Ti3MoRh2 (P-3m1)

The starting structure is a guess, made by putting other elements into another crystal's structure, and relaxing or resizing it with learned potentials.

Method
r2SCAN: meta-GGA DFT (our DFT code), gave the structure
HSE06: hybrid DFT (our DFT code), at the r2SCAN geometry
PBEsol: plane-wave DFT (our DFT code), relaxed for itself
PET-OMat-S: machine-learned potential, relaxed for itself

Computing times, on virtual CPUs of a shared AMD EPYC server
Method | k-points | One run
r2SCAN (our DFT code) | 9×9×3 | 70 s on 1 CPU
r2SCAN (VASP) | 9×9×3 | not given
PBEsol (our DFT code) | 9×9×3 | 40 s on 1 CPU
r2SCAN (our DFT code, second run) | 9×9×3 | 43 s on 1 CPU
HSE06 (our DFT code) | 9×9×3 | 54 s on 8 CPUs
PET-OMat-S | n/a | under 1 s on 1 CPU
One run is the wall time to compute the 12-atom cell from scratch, at fixed geometry with those k-points, plus any analysis of its bands, orbitals and charges, which differs between methods.

HSE06 tends to make a metal's bands too wide and its moments too large, so a GGA is often nearer to measurement. The density of states is a broadened average over interpolated bands, and can be 20% or more from the value at the Fermi level itself.

Structure
The crystal is trigonal (P-3m1). Its primitive cell in POSCAR format:
Ti3MoRh2
1.0
4.3857 0 0
-2.1928 3.7981 0
0 0 10.7148
Ti Mo Rh
6 2 4
Direct
0 0 0.2468
0 0 0.7532
0.3333 0.6667 0.0831
0.6667 0.3333 0.9169
0.3333 0.6667 0.5872
0.6667 0.3333 0.4128
0.3333 0.6667 0.8291
0.6667 0.3333 0.1709
0 0 0
0 0 0.5
0.3333 0.6667 0.3399
0.6667 0.3333 0.6601

Properties
Property | Method and value
Formation energy (eV/atom) | r2SCAN gives −0.702, PBEsol gives −0.659, PET-OMat-S gives −0.635
Volume per atom (Å³) | r2SCAN gives 14.87, PBEsol gives 14.56, PET-OMat-S gives 15.11
Bulk modulus (GPa) | PBEsol gives 209, PET-OMat-S gives 185
Density of states within 0.4 eV of E_F (states/eV per atom) | r2SCAN gives 0.51, HSE06 gives 0.30, PBEsol gives 0.55
Shear modulus (GPa) | PBEsol gives 90, PET-OMat-S gives 80
Debye temperature from elasticity (K) | PBEsol gives 444, PET-OMat-S gives 423

It has no band gap in r2SCAN, and the states at the Fermi level are mainly Ti d and Rh d. It has none in HSE06 either.

Stability
At 0 K, PBEsol finds no imaginary vibration at the zone centre.